Relaxed structures: Rb2FBr

In Rb2FBr, a fraction x of the Br atoms was replaced by Cl. Every composition used one cell of 8 atoms with 2 of these sites, and the atoms and the lattice relaxed.

Rb2FBr (P4/mbm), relaxed in PBE:
{"group": "P4/mbm", "cell": {"a": 8.108, "c": 3.937}, "sites": [["Br", "2a", 0, 0, 0], ["F", "2d", 0, 0.5, 0], ["Rb", "4h", 0.1678, 0.3322, 0.5]]}
